Relaxed surfaces of Zr8ON2 (C2/m)

Miller indices refer to the conventional cell with roughly a = 10.3 Å, b = 7.7 Å, c = 4.9 Å, beta = 91.3°. A slab's termination, or an adsorbate's site, needn't be the most stable one. Unless it was free, the lattice is the bulk crystal's, which may come from another functional.

A (001) slab with Cl added as an adsorbate (ClN8O4Zr32), relaxed in RPBE with the first 23 atoms held:
45
Lattice="6.4646 0 0 -2.8409 12.4109 0 0 0 24.8384" pbc="T T F"
O 0.059 0.02 6.477
Zr -0.207 1.874 7.436
Zr 2.147 11.295 7.405
Zr -1.068 11.668 7.435
N 5.04 3.73 7.484
Zr 0.378 5.029 7.468
Zr 3.746 5.493 7.546
Zr 1.598 8.189 7.498
N 0.319 9.944 7.478
Zr 3.207 2.426 7.747
Zr -1.494 8.594 7.734
Zr 4.529 0.595 9.921
Zr 1.349 1.033 9.89
Zr 1.882 4.207 9.926
Zr -0.15 6.8 9.919
Zr 3.14 7.261 9.913
Zr 3.669 10.404 9.916
N 3.133 2.354 9.959
Zr 5.037 3.73 10.006
N -1.538 8.558 9.976
Zr 0.341 9.943 9.987
O 1.713 6.138 11.176
O 3.546 12.345 11.162
Zr 3.07 2.342 12.325
Zr -1.555 8.528 12.337
Zr -0.232 1.866 12.422
N 4.974 3.718 12.371
Zr 0.288 5.041 12.439
Zr 3.574 5.479 12.403
Zr 1.595 8.084 12.417
N 0.329 9.93 12.358
Zr 2.118 11.241 12.449
Zr -1.06 11.692 12.432
Zr 4.895 3.671 14.571
Zr 0.264 9.866 14.566
Zr 4.348 0.606 14.835
N 3.069 2.352 14.799
N -1.549 8.507 14.824
Zr 1.3 1.072 14.911
Zr 1.837 4.199 14.885
Zr -0.151 6.795 14.893
Zr 3.099 7.153 14.925
Zr 3.659 10.245 14.871
O 1.558 6.039 15.862
Cl 3.299 12.202 16.653

A (001) slab with Cl added as an adsorbate (ClN8O4Zr32), relaxed in RPBE with the first 23 atoms held:
45
Lattice="6.4646 0 0 -2.8409 12.4109 0 0 0 24.8384" pbc="T T F"
O 0.059 0.02 6.477
Zr -0.207 1.874 7.436
Zr 2.147 11.295 7.405
Zr -1.068 11.668 7.435
N 5.04 3.73 7.484
Zr 0.378 5.029 7.468
Zr 3.746 5.493 7.546
Zr 1.598 8.189 7.498
N 0.319 9.944 7.478
Zr 3.207 2.426 7.747
Zr -1.494 8.594 7.734
Zr 4.529 0.595 9.921
Zr 1.349 1.033 9.89
Zr 1.882 4.207 9.926
Zr -0.15 6.8 9.919
Zr 3.14 7.261 9.913
Zr 3.669 10.404 9.916
N 3.133 2.354 9.959
Zr 5.037 3.73 10.006
N -1.538 8.558 9.976
Zr 0.341 9.943 9.987
O 1.713 6.138 11.176
O 3.546 12.345 11.162
Zr 3.071 2.339 12.321
Zr -1.544 8.533 12.346
Zr -0.242 1.866 12.391
N 4.971 3.714 12.381
Zr 0.284 5.05 12.448
Zr 3.566 5.468 12.395
Zr 1.605 8.089 12.435
N 0.325 9.927 12.389
Zr -1.06 11.691 12.419
Zr 2.11 11.234 12.452
Zr 4.897 3.65 14.585
Zr 0.26 9.89 14.632
Zr 1.235 1.061 14.812
N 3.05 2.335 14.802
N -1.526 8.519 14.814
Zr 4.269 0.563 14.866
Zr 1.841 4.186 14.886
Zr -0.123 6.806 14.899
Zr 3.14 7.117 14.905
Zr 3.605 10.2 14.873
O 1.58 6.039 15.861
Cl 1.766 11.01 16.671

A (001) slab with F added as an adsorbate (FN8O4Zr32), relaxed in r2SCAN with the first 23 atoms held:
45
Lattice="6.4207 0 0 -2.7838 12.3156 0 0 0 24.7572" pbc="T T F"
O -2.709 12.294 6.48
Zr -0.218 1.818 7.407
Zr 2.213 11.147 7.392
Zr -0.985 11.583 7.423
N 5.026 3.686 7.489
Zr 0.426 4.933 7.457
Zr 3.773 5.462 7.541
Zr 1.588 8.064 7.455
N 0.367 9.844 7.487
Zr 3.171 2.417 7.723
Zr -1.476 8.53 7.713
Zr 4.479 0.571 9.899
Zr 1.316 1.072 9.856
N 3.114 2.348 9.917
Zr 1.912 4.213 9.899
Zr -0.157 6.729 9.897
Zr 3.102 7.259 9.881
N -1.51 8.507 9.933
Zr 3.711 10.364 9.889
Zr 5.032 3.673 9.973
Zr 0.392 9.835 9.958
O 1.717 6.093 11.135
O 3.565 12.251 11.122
Zr 3.056 2.334 12.281
N 4.955 3.679 12.334
Zr 3.582 5.453 12.341
Zr -1.536 8.485 12.295
N 0.364 9.846 12.331
Zr -0.239 1.825 12.375
Zr 0.322 4.967 12.394
Zr 1.582 7.99 12.37
Zr 2.158 11.125 12.395
Zr -1.012 11.607 12.363
Zr 4.885 3.646 14.517
Zr 0.307 9.802 14.522
N 3.069 2.307 14.718
N -1.527 8.477 14.745
Zr 4.406 0.6 14.793
Zr 1.299 1.027 14.819
Zr 1.843 4.161 14.842
Zr -0.145 6.744 14.828
Zr 3.692 10.26 14.822
Zr 3.077 7.142 14.86
O 1.566 6.004 15.769
F 3.389 12.159 15.934

A (001) slab with F added as an adsorbate (FN8O4Zr32), relaxed in r2SCAN with the first 23 atoms held:
45
Lattice="6.4207 0 0 -2.7838 12.3156 0 0 0 24.7572" pbc="T T F"
O -2.709 12.294 6.48
Zr -0.218 1.818 7.407
Zr 2.213 11.147 7.392
Zr -0.985 11.583 7.423
N 5.026 3.686 7.489
Zr 0.426 4.933 7.457
Zr 3.773 5.462 7.541
Zr 1.588 8.064 7.455
N 0.367 9.844 7.487
Zr 3.171 2.417 7.723
Zr -1.476 8.53 7.713
Zr 4.479 0.571 9.899
Zr 1.316 1.072 9.856
N 3.114 2.348 9.917
Zr 1.912 4.213 9.899
Zr -0.157 6.729 9.897
Zr 3.102 7.259 9.881
N -1.51 8.507 9.933
Zr 3.711 10.364 9.889
Zr 5.032 3.673 9.973
Zr 0.392 9.835 9.958
O 1.717 6.093 11.135
O 3.565 12.251 11.122
Zr -0.265 1.809 12.349
Zr 3.04 2.353 12.276
Zr 3.587 5.449 12.344
Zr -1.523 8.497 12.304
N 0.353 9.838 12.342
N 4.958 3.673 12.351
Zr 0.33 4.963 12.409
Zr 1.586 7.991 12.383
Zr 2.152 11.093 12.363
Zr -0.997 11.619 12.365
Zr 4.905 3.601 14.54
Zr 0.309 9.84 14.572
N 3.059 2.316 14.734
N -1.503 8.516 14.729
Zr 4.238 0.51 14.776
Zr 1.215 1.103 14.762
Zr 1.88 4.194 14.847
Zr -0.126 6.771 14.837
Zr 3.113 7.134 14.842
Zr 3.574 10.194 14.828
O 1.583 6.033 15.773
F 1.73 10.94 15.961

A (001) slab with OH added as an adsorbate (HN8O5Zr32), relaxed in RPBE with the first 23 atoms held:
46
Lattice="6.4646 0 0 -2.8409 12.4109 0 0 0 24.8384" pbc="T T F"
O 0.059 0.02 6.477
Zr -0.207 1.874 7.436
Zr 2.147 11.295 7.405
Zr -1.068 11.668 7.435
N 5.04 3.73 7.484
Zr 0.378 5.029 7.468
Zr 3.746 5.493 7.546
Zr 1.598 8.189 7.498
N 0.319 9.944 7.478
Zr 3.207 2.426 7.747
Zr -1.494 8.594 7.734
Zr 4.529 0.595 9.921
Zr 1.349 1.033 9.89
Zr 1.882 4.207 9.926
Zr -0.15 6.8 9.919
Zr 3.14 7.261 9.913
Zr 3.669 10.404 9.916
N 3.133 2.354 9.959
Zr 5.037 3.73 10.006
N -1.538 8.558 9.976
Zr 0.341 9.943 9.987
O 1.713 6.138 11.176
O 3.546 12.345 11.162
Zr 3.079 2.336 12.329
Zr -1.558 8.53 12.343
Zr -0.226 1.868 12.423
N 4.974 3.717 12.374
Zr 0.29 5.038 12.443
Zr 3.575 5.48 12.409
Zr 1.588 8.083 12.418
N 0.327 9.932 12.366
Zr 2.113 11.245 12.445
Zr -1.071 11.684 12.425
Zr 4.892 3.67 14.578
Zr 0.26 9.873 14.581
N 3.083 2.325 14.802
N -1.555 8.526 14.828
Zr 4.426 0.605 14.853
Zr 1.312 1.022 14.897
Zr 1.835 4.178 14.897
Zr -0.153 6.799 14.895
Zr 3.093 7.174 14.93
Zr 3.668 10.304 14.872
O 1.561 6.032 15.855
O 3.36 12.225 16.067
H 3.353 12.231 17.039

A (001) slab with OH added as an adsorbate (HN8O5Zr32), relaxed in RPBE with the first 23 atoms held:
46
Lattice="6.4646 0 0 -2.8409 12.4109 0 0 0 24.8384" pbc="T T F"
O 0.059 0.02 6.477
Zr -0.207 1.874 7.436
Zr 2.147 11.295 7.405
Zr -1.068 11.668 7.435
N 5.04 3.73 7.484
Zr 0.378 5.029 7.468
Zr 3.746 5.493 7.546
Zr 1.598 8.189 7.498
N 0.319 9.944 7.478
Zr 3.207 2.426 7.747
Zr -1.494 8.594 7.734
Zr 4.529 0.595 9.921
Zr 1.349 1.033 9.89
Zr 1.882 4.207 9.926
Zr -0.15 6.8 9.919
Zr 3.14 7.261 9.913
Zr 3.669 10.404 9.916
N 3.133 2.354 9.959
Zr 5.037 3.73 10.006
N -1.538 8.558 9.976
Zr 0.341 9.943 9.987
O 1.713 6.138 11.176
O 3.546 12.345 11.162
Zr 3.072 2.339 12.322
Zr -0.241 1.864 12.395
N 4.97 3.712 12.388
Zr 3.568 5.468 12.404
Zr 1.601 8.091 12.438
Zr -1.54 8.534 12.354
N 0.318 9.928 12.388
Zr 2.102 11.231 12.427
Zr -1.068 11.689 12.417
Zr 0.285 5.047 12.453
Zr 4.902 3.636 14.593
Zr 0.26 9.91 14.643
Zr 1.247 1.055 14.827
N 3.067 2.319 14.807
N -1.53 8.542 14.809
Zr 4.287 0.525 14.857
Zr 1.851 4.185 14.891
Zr -0.12 6.82 14.902
Zr 3.144 7.132 14.91
Zr 3.563 10.216 14.884
O 1.586 6.036 15.857
O 1.75 11.013 16.072
H 1.68 10.985 17.041
